Relaxed surfaces of Bi2GeO5 (Cmc21)

Miller indices refer to the conventional cell with roughly a = 15.6 Å, b = 5.5 Å, c = 5.4 Å. A slab's termination, or an adsorbate's site, needn't be the most stable one. Unless it was free, the lattice is the bulk crystal's, which may come from another functional.

A (310) slab (12 Bi, 6 Ge and 30 O atoms), relaxed in PBEsol with the first 18 atoms held:
48
Lattice="5.3558 0 0 0 11.3785 0 0 0 26.7224" pbc="T T F"
O 3.665 1.743 11.017
O 0.987 9.636 11.918
O 2.67 6.662 12.38
O 5.348 6.724 12.439
Bi 4.109 4.919 12.498
Bi 4.109 8.676 12.537
Ge 3.964 1.257 12.659
O 0.348 1.615 12.998
O 3.665 11.022 13.232
O 0.987 4.352 13.491
O 3.026 2.381 13.725
Ge 1.286 2.739 14.064
Bi 1.431 6.699 14.185
Bi 1.431 10.455 14.224
O 2.67 8.651 14.283
O 5.348 8.713 14.342
O 3.665 5.739 14.805
O 0.987 2.254 15.705
O 3.945 10.099 7.57
O 5.235 2.667 8.636
O 2.615 2.759 8.609
Bi 3.971 4.445 8.67
Ge 3.896 8.931 8.81
Bi 4.01 0.84 8.9
O 3.306 7.306 9.074
O 0.258 8.813 9.479
O 0.728 0.332 9.748
O 2.994 9.939 10.112
Bi 1.305 2.786 10.284
Ge 1.215 10.109 10.259
O 2.679 4.744 10.424
O 5.355 4.77 10.382
Bi 1.48 6.583 10.475
Bi 4.158 8.792 16.247
O 0.002 10.631 16.298
O 2.677 10.604 16.34
Bi 3.983 1.211 16.438
Ge 3.893 5.265 16.464
O 0.316 5.436 16.61
O 3.406 3.664 16.975
O 2.936 6.562 17.243
O 0.628 8.069 17.649
Bi 1.332 3.157 17.823
Ge 1.218 6.444 17.913
O 5.293 1.237 18.113
O 2.557 1.329 18.087
Bi 1.293 10.93 18.052
O 1.267 5.276 19.153

A (311) slab (16 Bi, 8 Ge and 40 O atoms), relaxed in PBEsol with the first 25 atoms held:
64
Lattice="7.681 0 0 1.7612 9.7173 0 0 0 26.5313" pbc="T T F"
Ge 5.543 0.169 11.436
Bi 1.642 6.48 11.619
Bi 3.616 3.284 11.651
Bi 7.672 3.159 11.82
Bi 5.699 6.356 11.788
Ge 3.973 9.593 11.835
O 1.864 1.552 12.13
O 5.738 9.351 12.164
O 1.842 4.316 12.415
O 5.744 4.27 12.455
O 6.308 1.204 12.604
O 3.113 8.65 13.117
O 7.572 6.537 13.415
O 4.335 6.189 13.888
O 7.717 3.143 14.009
O 3.815 3.168 13.953
Ge 3.57 7.611 14.529
Bi 7.562 1.009 14.743
Bi 5.589 4.205 14.711
Bi 3.937 0.884 14.912
Bi 1.964 4.08 14.88
Ge 7.919 7.318 14.927
O 7.572 8.995 15.223
O 2.003 7.076 15.256
O 5.788 2.041 15.507
O 3.667 7.434 7.63
O 7.426 7.447 7.639
O 5.783 0.548 7.66
O 2.117 0.697 7.696
Bi 5.276 8.639 8.22
Bi 9.016 8.609 8.402
Bi 7.42 5.483 8.618
O 5.734 3.556 8.682
Bi 3.691 5.486 8.658
Ge 5.936 1.848 8.808
Ge 1.645 1.438 9.177
O 1.75 6.436 9.316
O 5.583 6.464 9.288
O 7.566 1.423 9.55
O 2.197 3 9.667
O 3.724 9.413 10.095
O 4.877 1.271 10.174
O 8.08 8.524 10.633
O 7.548 5.459 10.831
O 3.727 5.478 10.868
O 2.067 2.007 15.646
O 4.386 8.588 15.72
O 7.073 6.291 16.109
O 3.873 4.527 16.193
O 7.655 0.865 16.987
O 3.928 0.834 17.131
O 0.922 4.019 17.079
Ge 7.585 5.354 17.606
Bi 5.822 1.656 17.935
Bi 2.018 1.997 17.857
Ge 4.26 4.806 17.89
Bi 5.223 8.211 17.88
O 6.056 4.528 18.004
Bi 1.658 8.36 17.963
O 3.91 6.481 18.293
O 3.64 3.383 18.695
O 8.11 6.552 18.717
O 3.631 9.293 18.672
O 7.725 9.423 18.81

A (111) slab (12 Bi, 6 Ge and 30 O atoms), relaxed in PBEsol with the first 18 atoms held:
48
Lattice="7.681 0 0 -1.9733 8.0591 0 0 0 25.3497" pbc="T T F"
O 0.03 0.767 10.663
O -0.131 4.717 10.959
O 3.771 4.716 11.02
Bi 1.642 5.966 11.261
Bi 5.699 5.916 11.465
O 5.087 0.486 11.811
Bi 3.616 3.026 12.517
Bi -0.009 2.976 12.72
O 1.842 4.273 12.826
O 5.744 4.246 12.881
O -0.109 6.708 12.897
Ge 5.543 0.068 13.514
O 4.335 6.568 13.468
O 1.864 1.612 13.624
Ge 0.238 8.009 13.995
O 6.308 1.472 14.195
O 2.003 7.912 14.391
O 3.815 3.803 14.687
O 3.5 5.716 7.109
O -0.176 5.631 7.256
Bi 1.552 6.802 7.707
Bi 5.186 6.776 7.673
O 0.974 1.791 8.142
Bi -0.225 3.988 8.76
Bi 3.65 3.798 9.047
O 1.759 5.154 9.116
O 5.492 5.21 9.051
O 3.667 7.641 9.139
Ge 1.516 1.108 9.636
O 0.398 7.606 9.585
O 5.539 2.51 9.811
Ge 5.966 0.888 10.277
O 2.399 2.404 10.473
O -0.02 3.747 14.756
Bi 5.605 4.935 15.084
Bi 1.893 4.949 15.459
O -0.704 7.739 15.498
Bi -0.243 2.126 16.235
Bi 3.764 2.002 16.313
O 1.955 3.184 16.644
O 5.685 3.283 16.612
O 3.848 5.718 16.763
O 0.435 5.621 17.017
O 5.749 0.647 17.205
Ge -0.083 7.256 17.168
Ge 4.442 7.169 17.396
O 2.842 0.497 17.744
O -1.653 7.216 18.086

A (110) slab (8 Bi, 4 Ge and 20 O atoms), relaxed in PBEsol with the first 14 atoms held:
32
Lattice="5.3558 0 0 0 8.2972 0 0 0 24.2837" pbc="T T F"
Bi 4.109 2.08 10.111
Ge 1.286 7.723 10.509
O 0.987 1.122 10.735
O 2.67 3.684 10.801
O 5.348 3.713 10.882
O 0.987 6.541 11.747
Bi 4.109 5.404 11.86
Bi 1.431 2.893 12.424
O 3.665 1.756 12.537
O 2.67 4.585 13.402
O 5.348 4.613 13.483
O 3.665 7.175 13.549
Ge 3.964 0.574 13.775
Bi 1.431 6.217 14.173
Bi 1.435 1.121 7.451
O 3.263 8.127 7.518
O 2.687 2.602 8.206
O 0.115 2.539 8.395
O 3.787 5.335 8.711
Ge 3.896 7.04 8.72
O 0.357 7.5 8.928
Bi 1.449 4.207 9.031
O 3.069 7.617 10.235
O 0.391 0.681 14.049
Bi 4.127 4.091 15.253
O 3.035 0.797 15.356
Ge 1.218 1.257 15.564
O 1.109 2.963 15.573
O 2.793 5.759 15.888
O 0.01 5.696 16.078
O 0.585 0.17 16.765
Bi 4.113 7.176 16.833
